Relaxed structures from a DFT study of these cases:
- an O vacancy with added NH near the interface of amorphous HfO2 on amorphous InGa3Zn2O8
- an O vacancy near the interface of amorphous HfO2 on amorphous InGa3Zn2O8

They can include metastable forms and reference structures, such as a clean host or a free molecule. Learned potentials proposed many of the starting structures, and made any amorphous part.

A periodic cell (Ga30HHf40In10NO159Zn20, charge +4, net moment 2 μB), relaxed in r2SCAN:
261
Lattice="11 0 0 0 11 0 0 0 25.96" pbc="T T T"
O 6.391 8.359 0
Ga 0.924 4.919 0.196
O 0.633 1.426 0.493
Ga 1.884 9.389 0.572
O 4.466 10.951 0.647
O 4.595 5.749 0.738
O 0.665 8.03 0.794
O 3.518 8.469 0.912
Zn 4.885 1.866 0.959
In 9.71 2.434 1.041
O 10.334 5.866 0.957
O 7.745 9.953 1.36
O 1.911 5.605 1.662
O 7.299 5.871 1.714
Zn 7.331 0.835 1.798
Zn 7.197 7.963 1.797
In 9.826 9.857 1.895
O 1.044 10.38 1.934
Zn 5.802 4.585 2.027
O 3.254 1.967 2.099
O 6.298 2.631 2.128
Ga 4.622 9.779 2.107
Ga 1.457 1.344 2.198
Zn 2.763 3.855 2.336
Ga 0.56 6.832 2.304
In 3.54 6.815 2.433
O 9.183 7.807 2.354
O 9.367 0.901 2.518
O 8.995 3.703 2.523
Ga 9.021 5.571 2.548
O 0.897 3.168 2.587
O 5.375 8.101 2.799
O 5.858 0.068 3.071
O 4.24 4.761 3.29
O 1.743 7.889 3.257
O 3.395 10.168 3.43
Zn 7.62 2.941 3.587
O 10.705 5.791 3.588
Zn 4.113 1.014 3.667
Ga 1.531 9.732 3.708
O 1.217 0.769 4.069
Ga 0.429 4.159 4.087
O 10.362 9.673 4.066
O 8.281 6.03 4.293
In 10.131 0.852 4.547
In 9.16 7.929 4.519
Ga 6.82 10.632 4.561
O 3.746 6.914 4.651
Ga 5.602 7.832 4.653
O 7.208 8.863 4.721
O 8.108 0.9 5.083
O 10.393 2.987 5.095
O 6.777 3.534 5.141
O 1.929 4.66 5.144
Ga 3.765 5.038 5.087
O 3.739 1.933 5.25
Ga 7.384 5.174 5.613
O 1.742 9.473 5.584
O 6.006 6.378 5.693
Ga 2.851 8.059 5.78
In 1.983 1.156 6.035
O 5.942 0.191 6.095
Zn 5.227 2.744 6.094
O 4.637 8.667 6.271
O 9.855 7.847 6.494
O 10.827 0.331 6.616
Zn 0.07 9.335 6.588
O 4.34 4.418 6.749
Ga 7.536 1.044 6.884
Ga 10.539 3.252 6.908
Zn 1.668 5.146 7.038
Ga 4.747 10.306 7.122
O 2.113 7.178 7.197
O 1.234 2.615 7.331
O 10.764 5.017 7.343
O 8.113 5.232 7.344
Zn 5.804 7.261 7.35
O 3.077 10.996 7.477
O 6.385 2.287 7.629
Ga 9.574 6.414 7.599
O 9.175 2.258 7.713
O 8.293 10.729 8.025
Ga 9.972 0.545 8.325
O 7.261 7.7 8.491
In 7.734 3.596 8.697
Ga 4.381 4.503 8.659
O 0.312 9.845 8.683
O 4.649 6.57 8.755
Ga 2.889 7.06 8.842
O 5.625 10.302 8.755
O 2.516 4.991 8.855
Ga 2.143 10.4 8.94
Zn 1.963 2.68 9.095
Ga 7.366 9.418 9.11
Zn 5.504 1.399 9.243
O 3.983 2.749 9.339
O 10.034 7.006 9.358
O 6.07 4.57 9.659
O 3.188 9.034 9.663
O 2.036 0.866 10.035
Ga 10.512 8.718 9.977
O 7.236 1.907 10.091
O 9.953 1.013 10.236
O 0.576 3.544 10.24
In 6.289 6.668 10.206
O 1.795 6.955 10.293
O 8.838 9.441 10.419
O 8.713 4.281 10.528
Ga 1.482 5.116 10.649
Ga 4.735 9.857 10.591
Ga 9.378 5.987 10.805
O 6.306 8.867 10.803
O 4.949 0.612 11.005
Ga 8.266 0.773 11.124
Zn 0.642 0.32 11.156
O 0.674 9.239 11.393
In 3.704 2.223 11.466
In 10.093 2.969 11.538
Zn 6.826 3.322 11.483
O 7.963 6.871 11.501
Ga 2.308 8.249 11.542
O 2.791 4.215 11.624
O 10.909 5.778 11.821
O 4.9 6.543 11.781
Ga 7.928 8.761 12.098
O 3.803 9.201 12.215
O 8.278 2.199 12.48
Ga 4.131 5.076 12.463
O 7.768 10.672 12.503
O 5.238 3.536 12.591
O 0.174 0.733 12.914
O 2.158 6.893 12.858
Zn 5.254 7.921 13.048
O 3.062 1.124 13.071
O 9.683 8.277 13.201
Zn 10.777 9.827 13.405
N 10.91 3.548 13.57
Hf 0.1 6.783 13.598
O 1.117 3.3 13.711
O 6.975 8.335 13.684
Zn 3.939 10.45 13.71
H 7.018 5.017 13.8
Hf 7.35 0.888 14.175
O 3.961 5.348 14.326
Hf 1.547 1.179 14.38
O 9.497 5.851 14.506
O 1.197 8.459 14.496
Zn 8.329 7.383 14.59
O 6.971 4.643 14.689
Hf 2.861 7.065 14.772
O 4.513 8.152 14.878
O 5.603 10.578 14.882
O 5.789 1.967 14.978
O 8.68 2.267 15.145
Hf 5.019 3.78 15.118
O 1.147 5.878 15.161
O 0.096 10.702 15.172
O 8.294 10.734 15.403
O 2.734 10.815 15.394
O 3.26 2.595 15.591
Hf 9.012 4.218 15.576
O 0.57 1.976 15.985
Hf 9.744 0.887 16.221
Hf 6.006 8.923 16.196
Hf 4.503 0.789 16.289
O 7.665 7.645 16.387
Hf 1.019 9.409 16.434
O 2.349 7.647 16.712
O 10.582 7.882 16.783
O 10.726 4.26 16.855
O 5.301 4.154 17.023
Hf 0.697 6.188 17.127
Hf 1.863 2.953 17.181
O 8.064 4.688 17.151
O 4.614 9.92 17.322
O 5.235 7.401 17.452
O 10.192 10.343 17.61
O 5.913 1.265 17.664
Hf 6.625 5.894 17.854
Hf 8.873 8.522 17.904
O 7.237 9.743 17.936
O 3.402 1.813 17.971
O 9.405 1.895 17.96
O 2.078 4.834 17.983
O 2.071 10.066 17.992
Hf 3.52 8.25 18.399
O 0.903 1.968 18.686
Hf 5.295 2.942 18.832
Hf 10.232 3.666 18.913
O 10.725 5.762 18.905
O 8.035 6.926 18.883
O 1.563 7.604 19.082
Hf 10.143 0.53 19.327
Hf 6.529 0.139 19.361
Hf 2.725 0.476 19.449
O 5.966 4.899 19.408
O 3.76 6.544 19.641
O 10.012 8.401 19.605
O 6.959 2.227 19.817
O 8.753 4.473 19.931
O 4.703 1.016 20.031
Hf 1.777 5.727 19.987
O 3.541 9.554 20.015
O 0.807 10.809 20.239
O 8.444 10.859 20.156
O 4.168 3.489 20.423
O 0.71 3.99 20.386
Hf 9.41 6.412 20.444
O 9.88 2.161 20.57
Hf 0.769 8.78 20.628
O 6.234 9.829 20.98
O 2.4 1.643 21.164
Hf 4.731 5.382 21.161
O 0.361 6.78 21.338
Hf 7.758 3.33 21.366
O 8.179 7.675 21.447
Hf 0.608 2.352 21.623
O 2.671 5.633 21.768
O 6.628 4.922 21.927
Hf 4.433 9.088 21.873
Hf 8.136 9.634 21.891
Hf 4.273 2.074 22.036
O 5.341 7.215 22.008
O 2.325 8.471 22.04
O 10.298 9.502 21.994
O 9.074 5.411 22.291
O 4.255 0.005 22.522
O 6.299 2.196 22.485
O 4.278 4.026 22.895
Hf 7.248 6.645 22.947
O 8.762 2.792 23.044
Hf 1.707 6.823 23.119
O 0.571 3.515 23.206
O 0.465 0.98 23.292
O 7.246 8.7 23.532
O 8.716 10.779 23.533
Hf 10.706 10.202 23.816
O 3.235 1.773 24.047
Hf 9.688 4.419 23.953
O 0.42 8.27 24.001
O 4.294 8.945 24.021
Hf 7.168 2.183 24.417
O 3.177 6.376 24.413
O 0.376 5.835 24.505
O 5.872 5.96 24.479
O 6.124 0.32 24.628
O 8.646 6.434 24.598
Hf 3.989 10.898 24.564
Hf 1.337 2.202 24.744
Hf 4.205 4.49 24.799
O 1.967 10.408 25.014
O 8.115 3.88 25.179
Hf 7.537 9.982 25.197
O 5.489 3.014 25.389
Hf 10.261 7.395 25.422
Hf 4.709 7.485 25.368
O 9.648 9.415 25.539
O 10.751 3.537 25.568
O 2.407 3.845 25.575
Zn 7.297 5.496 25.813
O 8.231 1.214 25.906

A periodic cell (Ga30HHf40In10NO159Zn20, charge +3, net moment 1 μB), relaxed in r2SCAN:
261
Lattice="11 0 0 0 11 0 0 0 25.96" pbc="T T T"
O 6.375 8.404 -0.001
Ga 0.915 4.934 0.183
O 0.65 1.446 0.472
Ga 1.873 9.404 0.561
O 4.439 10.962 0.646
O 4.593 5.767 0.741
O 0.62 8.079 0.836
O 3.499 8.477 0.91
Zn 4.883 1.87 0.959
In 9.739 2.438 1.05
O 10.34 5.881 0.963
O 7.759 9.97 1.351
O 1.907 5.607 1.654
O 7.279 5.869 1.728
Zn 7.345 0.847 1.788
Zn 7.184 7.974 1.786
In 9.835 9.846 1.885
O 1.058 10.401 1.932
Zn 5.798 4.576 2.034
O 3.25 1.974 2.099
O 6.301 2.623 2.13
Ga 4.608 9.778 2.098
Ga 1.458 1.339 2.191
Zn 2.742 3.856 2.335
Ga 0.561 6.826 2.308
In 3.539 6.811 2.429
O 9.146 7.795 2.357
O 9.386 0.901 2.513
O 8.994 3.712 2.514
Ga 9.01 5.583 2.548
O 0.88 3.157 2.587
O 5.361 8.098 2.797
O 5.853 0.058 3.044
O 4.23 4.746 3.281
O 1.747 7.882 3.254
O 3.393 10.167 3.433
Zn 7.635 2.934 3.586
O 10.702 5.785 3.589
Zn 4.117 1.012 3.658
Ga 1.532 9.722 3.706
O 10.36 9.653 4.042
O 1.21 0.753 4.074
Ga 0.407 4.143 4.094
O 8.286 6.01 4.307
In 9.151 7.917 4.522
Ga 6.806 10.61 4.534
In 10.129 0.82 4.557
O 3.731 6.888 4.65
Ga 5.591 7.813 4.65
O 7.198 8.844 4.71
O 8.097 0.874 5.059
O 10.379 2.96 5.098
O 6.771 3.514 5.132
O 1.916 4.648 5.135
Ga 3.754 5.013 5.079
O 3.729 1.923 5.239
Ga 7.379 5.15 5.62
O 1.73 9.44 5.581
O 5.994 6.349 5.677
Ga 2.837 8.025 5.792
In 1.987 1.115 6.028
O 5.914 0.169 6.056
Zn 5.221 2.722 6.087
O 4.626 8.641 6.255
O 9.848 7.808 6.492
O 10.822 0.275 6.638
Zn 0.085 9.274 6.632
O 4.328 4.392 6.737
Ga 7.514 1.012 6.856
Ga 10.539 3.211 6.921
Zn 1.663 5.127 7.034
Ga 4.732 10.282 7.106
O 2.102 7.161 7.221
O 1.246 2.582 7.304
O 10.758 4.982 7.327
O 8.108 5.183 7.348
Zn 5.759 7.215 7.341
O 3.058 10.96 7.477
O 6.367 2.243 7.613
Ga 9.563 6.373 7.595
O 9.157 2.214 7.69
O 8.274 10.673 7.961
Ga 9.934 0.503 8.319
O 7.253 7.649 8.444
Ga 4.353 4.442 8.649
In 7.715 3.533 8.705
O 0.326 9.712 8.689
O 5.623 10.268 8.718
O 2.513 4.981 8.832
O 4.626 6.534 8.752
Ga 2.876 7.066 8.884
Ga 2.128 10.312 8.938
Ga 7.335 9.38 9.027
Zn 1.957 2.476 9.081
Zn 5.481 1.331 9.239
O 3.954 2.678 9.321
O 10.064 6.935 9.358
O 6.036 4.524 9.615
O 3.2 8.953 9.597
Ga 10.5 8.653 10.004
O 2.02 0.726 10.077
O 7.187 1.878 10.085
O 0.588 3.381 10.14
O 9.927 0.88 10.187
In 6.277 6.593 10.169
O 1.793 6.868 10.361
O 8.806 9.348 10.374
O 8.673 4.184 10.537
Ga 1.5 4.953 10.53
Ga 4.651 9.76 10.625
O 6.243 8.793 10.732
Ga 9.361 5.892 10.759
O 4.901 0.515 10.975
Ga 8.275 0.817 11.12
Zn 0.565 0.256 11.216
O 7.982 6.843 11.427
In 3.705 2.124 11.483
Zn 6.886 3.309 11.525
O 0.653 9.218 11.466
O 2.812 4.129 11.594
In 10.21 2.987 11.668
O 10.87 5.354 11.685
Ga 2.233 8.086 11.689
O 4.933 6.484 11.795
Ga 7.767 8.772 11.923
O 3.766 9.053 12.23
Ga 4.16 4.993 12.437
O 7.683 10.659 12.419
O 8.289 2.173 12.487
O 5.253 3.459 12.576
O 0.228 1.386 12.68
O 2.009 6.767 12.989
O 3.061 1.023 13.122
Zn 5.37 7.787 13.125
O 10.21 7.691 13.421
Zn 0.181 9.271 13.535
O 7.157 8.272 13.589
Hf 0.144 5.831 13.668
N 1.029 3.685 13.838
Zn 3.626 10.239 13.847
O 10.623 3.737 13.867
Hf 7.255 0.8 14.152
H 7.14 5.22 14.226
Hf 1.487 1.5 14.256
O 4.033 5.349 14.279
O 1.965 8.9 14.454
Zn 8.625 7.507 14.584
O 9.403 5.716 14.791
Hf 2.924 7.091 14.801
O 6.997 4.598 14.949
O 4.723 7.978 14.949
O 5.526 10.521 14.904
O 0.113 10.714 14.868
O 5.715 1.943 14.964
O 8.556 2.151 15.139
Hf 4.998 3.788 15.15
O 8.231 10.612 15.343
O 1.3 5.938 15.357
O 2.66 0.093 15.592
O 3.19 2.759 15.589
Hf 9.052 4.039 15.734
O 0.5 1.937 15.997
Hf 9.734 0.784 16.088
Hf 4.482 0.801 16.289
O 7.758 7.676 16.341
Hf 6.079 8.935 16.251
Hf 1.25 9.602 16.347
O 2.446 7.769 16.736
O 10.71 8.018 16.709
O 10.86 4.247 16.921
O 5.337 4.159 17.06
Hf 1.779 3.028 17.18
Hf 0.768 6.356 17.253
O 4.643 9.92 17.369
O 8.269 4.511 17.459
O 10.244 10.394 17.525
O 5.352 7.416 17.563
O 5.905 1.282 17.675
O 9.425 1.916 17.827
Hf 8.96 8.546 17.841
Hf 6.721 5.855 17.867
O 7.313 9.769 17.934
O 3.408 1.913 17.974
O 2.125 4.883 18.054
O 2.071 10.112 18.055
Hf 3.589 8.258 18.445
O 0.936 1.923 18.697
Hf 5.255 2.959 18.821
O 8.11 6.956 18.835
Hf 10.039 3.751 18.86
O 10.68 5.82 18.906
O 1.583 7.573 19.052
Hf 10.164 0.59 19.229
Hf 6.538 0.162 19.339
Hf 2.692 0.577 19.441
O 5.991 4.939 19.424
O 10.066 8.466 19.577
O 3.786 6.59 19.704
O 6.947 2.246 19.797
O 4.679 1.05 20.035
Hf 1.776 5.702 20.018
O 8.739 4.589 20.09
O 3.484 9.575 20.05
O 8.465 10.906 20.127
O 0.774 10.874 20.269
O 4.18 3.534 20.443
O 0.644 4.018 20.352
O 9.816 2.213 20.472
Hf 9.434 6.51 20.481
Hf 0.83 8.839 20.588
O 6.228 9.878 20.968
O 2.372 1.718 21.178
Hf 4.755 5.423 21.183
Hf 7.7 3.328 21.349
O 0.394 6.833 21.326
O 8.116 7.742 21.392
Hf 0.543 2.384 21.566
O 2.675 5.638 21.795
Hf 4.432 9.126 21.871
Hf 8.153 9.69 21.854
Hf 4.249 2.107 22.039
O 6.654 4.961 21.962
O 5.344 7.257 22.033
O 10.314 9.491 21.987
O 2.326 8.505 22.066
O 9.121 5.618 22.394
O 4.248 0.038 22.526
O 6.281 2.21 22.496
O 4.291 4.05 22.913
O 8.763 2.846 22.998
Hf 7.269 6.708 22.965
Hf 1.702 6.856 23.117
O 0.533 3.537 23.171
O 0.452 1.005 23.268
O 7.264 8.754 23.521
O 8.727 10.821 23.512
Hf 10.713 10.22 23.796
Hf 9.688 4.452 23.934
O 3.224 1.797 24.05
O 0.427 8.289 24.021
O 4.296 8.977 24.023
Hf 7.162 2.219 24.415
O 3.165 6.405 24.425
O 0.365 5.859 24.506
O 5.862 5.997 24.481
O 6.123 0.353 24.645
Hf 3.98 10.925 24.565
Hf 1.319 2.228 24.709
O 8.598 6.525 24.681
Hf 4.202 4.521 24.808
O 1.961 10.417 25
O 8.097 3.926 25.136
Hf 7.546 10.013 25.184
O 5.485 3.037 25.401
Hf 10.255 7.418 25.428
Hf 4.702 7.513 25.36
O 9.652 9.45 25.526
O 10.737 3.558 25.557
O 2.394 3.869 25.553
Zn 7.277 5.52 25.823
O 8.241 1.255 25.896

A periodic cell (Ga30HHf40In10NO159Zn20, charge +2), relaxed in r2SCAN:
261
Lattice="11 0 0 0 11 0 0 0 25.96" pbc="T T T"
O 6.358 8.392 0.004
Ga 0.908 4.945 0.163
O 0.646 1.448 0.469
Ga 1.865 9.411 0.557
O 4.428 10.961 0.649
O 4.576 5.772 0.733
O 0.597 8.097 0.831
Zn 4.874 1.873 0.944
O 10.331 5.894 0.947
O 3.486 8.476 0.903
In 9.742 2.439 1.056
O 7.752 9.96 1.354
O 1.894 5.611 1.641
O 7.268 5.87 1.724
Zn 7.344 0.844 1.792
Zn 7.171 7.972 1.788
In 9.828 9.837 1.883
O 1.057 10.405 1.937
Zn 5.775 4.58 2.006
O 3.243 1.975 2.094
O 6.282 2.629 2.125
Ga 4.599 9.779 2.098
Ga 1.453 1.336 2.192
Zn 2.728 3.858 2.311
Ga 0.548 6.828 2.294
In 3.529 6.81 2.425
O 9.131 7.784 2.373
O 9.384 0.896 2.518
O 8.986 3.718 2.51
Ga 9.001 5.592 2.545
O 0.872 3.152 2.59
O 5.348 8.098 2.799
O 5.852 0.061 3.046
O 1.742 7.881 3.236
O 4.213 4.745 3.273
O 3.391 10.17 3.438
Zn 7.611 2.959 3.568
O 10.699 5.781 3.578
Zn 4.115 1.019 3.657
Ga 1.53 9.719 3.712
O 10.355 9.646 4.037
O 1.21 0.749 4.086
Ga 0.4 4.141 4.096
O 8.287 5.995 4.319
In 9.142 7.912 4.531
Ga 6.797 10.606 4.541
In 10.125 0.806 4.566
O 3.724 6.88 4.651
Ga 5.581 7.804 4.652
O 7.186 8.837 4.712
O 8.098 0.85 5.077
O 10.38 2.946 5.098
O 6.769 3.501 5.137
O 1.903 4.642 5.143
Ga 3.74 4.997 5.077
O 3.722 1.955 5.224
Ga 7.377 5.136 5.633
O 1.718 9.414 5.579
O 5.991 6.337 5.674
Ga 2.837 8.014 5.801
In 1.989 1.145 6.036
O 5.896 0.17 6.056
Zn 5.218 2.718 6.105
O 4.626 8.633 6.264
O 9.84 7.8 6.493
O 10.824 0.266 6.655
O 4.312 4.387 6.742
Zn 0.088 9.261 6.653
Ga 7.501 1.001 6.868
Ga 10.528 3.203 6.92
Zn 1.66 5.118 7.054
Ga 4.735 10.271 7.125
O 2.115 7.144 7.228
O 1.233 2.586 7.331
O 10.748 4.976 7.3
Zn 5.755 7.201 7.34
O 8.099 5.165 7.364
O 3.061 10.969 7.457
O 6.365 2.238 7.629
Ga 9.552 6.361 7.595
O 9.148 2.209 7.696
O 8.272 10.656 7.954
Ga 9.919 0.499 8.326
O 7.248 7.642 8.436
In 7.725 3.515 8.75
Ga 4.336 4.436 8.662
O 4.629 6.505 8.748
O 0.36 9.656 8.685
O 5.647 10.279 8.725
O 2.491 4.966 8.852
Ga 2.9 7.098 8.89
Ga 2.139 10.307 8.922
Ga 7.353 9.366 9.043
Zn 1.905 2.486 9.133
Zn 5.48 1.333 9.26
O 3.936 2.673 9.334
O 10.076 6.894 9.344
O 3.266 8.974 9.524
O 6.033 4.506 9.623
Ga 10.536 8.603 10.003
O 1.99 0.709 10.062
O 7.192 1.863 10.106
O 9.906 0.831 10.183
O 0.566 3.372 10.242
In 6.294 6.576 10.159
O 1.837 6.905 10.362
O 8.835 9.284 10.36
O 8.685 4.155 10.599
Ga 1.49 4.972 10.55
Ga 4.667 9.759 10.626
O 6.266 8.792 10.74
Ga 9.4 5.861 10.774
O 4.89 0.521 10.993
Zn 0.545 0.236 11.203
Ga 8.276 0.796 11.153
O 7.998 6.803 11.407
In 3.713 2.164 11.493
O 0.644 9.178 11.494
Zn 6.873 3.281 11.577
O 2.814 4.164 11.613
O 10.962 5.507 11.669
Ga 2.233 8.063 11.749
In 10.197 3.009 11.834
O 4.962 6.513 11.785
Ga 7.812 8.715 11.927
O 3.759 9.071 12.218
Ga 4.147 5.052 12.448
O 7.747 10.581 12.435
O 8.167 2.092 12.558
O 5.231 3.492 12.6
O 0.124 1.259 12.715
O 2.117 6.696 13
O 2.989 1.072 13.086
Zn 5.436 7.774 13.141
O 10.222 7.584 13.447
Zn 0.139 9.231 13.546
O 7.251 8.168 13.603
Hf 0.249 5.778 13.704
N 10.45 3.784 13.843
Zn 3.567 10.276 13.8
O 0.94 3.588 13.901
H 7.137 5.36 14.102
Hf 7.281 0.746 14.17
Hf 1.409 1.531 14.223
O 4.164 5.416 14.286
O 1.952 8.861 14.411
Zn 8.745 7.534 14.698
O 7.164 4.66 14.767
Hf 3.002 7.126 14.843
O 5.755 1.943 14.935
O 4.79 8.02 14.943
O 5.578 10.53 14.895
O 0.095 10.654 14.887
Hf 5.026 3.78 15.105
O 8.536 2.088 15.222
O 1.529 5.804 15.326
O 9.893 5.91 15.385
O 8.253 10.531 15.382
O 2.707 0.087 15.507
O 3.255 2.798 15.582
Hf 9.054 4.03 15.613
Hf 9.74 0.738 16.138
O 0.561 1.8 16.059
Hf 4.505 0.805 16.262
Hf 6.13 8.966 16.26
Hf 1.289 9.585 16.347
O 7.782 7.655 16.373
O 2.475 7.842 16.72
O 10.736 8.072 16.717
O 10.838 4.061 16.911
O 5.443 4.18 16.993
Hf 0.417 6.144 16.95
Hf 1.793 3.007 17.174
O 4.683 9.946 17.349
O 8.314 4.497 17.414
O 5.383 7.436 17.549
O 10.247 10.386 17.594
O 5.938 1.296 17.662
Hf 6.767 5.872 17.834
O 9.426 1.865 17.888
Hf 8.993 8.57 17.87
O 3.443 1.935 17.961
O 2.006 4.911 17.952
O 7.338 9.778 17.965
O 2.13 10.204 18.009
Hf 3.592 8.284 18.418
O 0.97 1.934 18.743
Hf 5.304 2.981 18.784
Hf 10.002 3.717 18.838
O 10.658 5.849 18.836
O 8.12 6.967 18.846
O 1.624 7.725 19.142
Hf 6.554 0.184 19.345
Hf 10.182 0.578 19.287
Hf 2.715 0.595 19.433
O 5.994 4.962 19.379
O 3.773 6.548 19.592
O 10.043 8.487 19.616
O 6.968 2.273 19.802
Hf 1.745 5.786 19.86
O 4.708 1.066 20.031
O 3.547 9.602 20.037
O 8.718 4.593 20.059
O 8.464 10.93 20.166
O 0.615 4.081 20.322
O 0.822 10.868 20.28
O 4.221 3.53 20.411
O 9.829 2.229 20.501
Hf 9.431 6.505 20.465
Hf 0.824 8.851 20.627
O 6.24 9.892 20.976
Hf 4.714 5.435 21.116
O 2.393 1.75 21.184
O 0.355 6.845 21.323
Hf 7.711 3.358 21.363
O 8.131 7.739 21.412
Hf 0.58 2.47 21.532
O 2.645 5.662 21.685
O 6.612 4.967 21.936
Hf 4.441 9.145 21.855
Hf 8.147 9.696 21.869
Hf 4.266 2.119 22.016
O 5.327 7.263 21.991
O 10.286 9.537 22.007
O 2.339 8.509 22.073
O 9.075 5.564 22.369
O 4.252 0.055 22.527
O 6.288 2.226 22.506
O 4.248 4.061 22.882
Hf 7.241 6.697 22.937
O 8.756 2.845 23.022
Hf 1.696 6.836 23.059
O 0.537 3.567 23.173
O 0.442 1.028 23.263
O 7.238 8.751 23.525
O 8.699 10.835 23.537
Hf 10.702 10.247 23.803
Hf 9.674 4.458 23.939
O 0.423 8.299 23.995
O 4.296 8.988 24.022
O 3.223 1.807 24.063
Hf 7.168 2.22 24.42
O 3.162 6.398 24.383
O 0.362 5.867 24.489
O 5.85 5.998 24.47
Hf 3.974 10.934 24.56
O 6.114 0.358 24.661
Hf 1.313 2.231 24.698
O 8.598 6.525 24.653
Hf 4.189 4.517 24.777
O 1.952 10.425 24.998
O 8.086 3.936 25.148
Hf 7.528 10.003 25.184
Hf 4.682 7.513 25.344
O 5.479 3.047 25.392
Hf 10.257 7.428 25.396
O 2.388 3.879 25.55
O 9.639 9.452 25.526
O 10.732 3.561 25.557
Zn 7.271 5.542 25.811
O 8.235 1.264 25.918
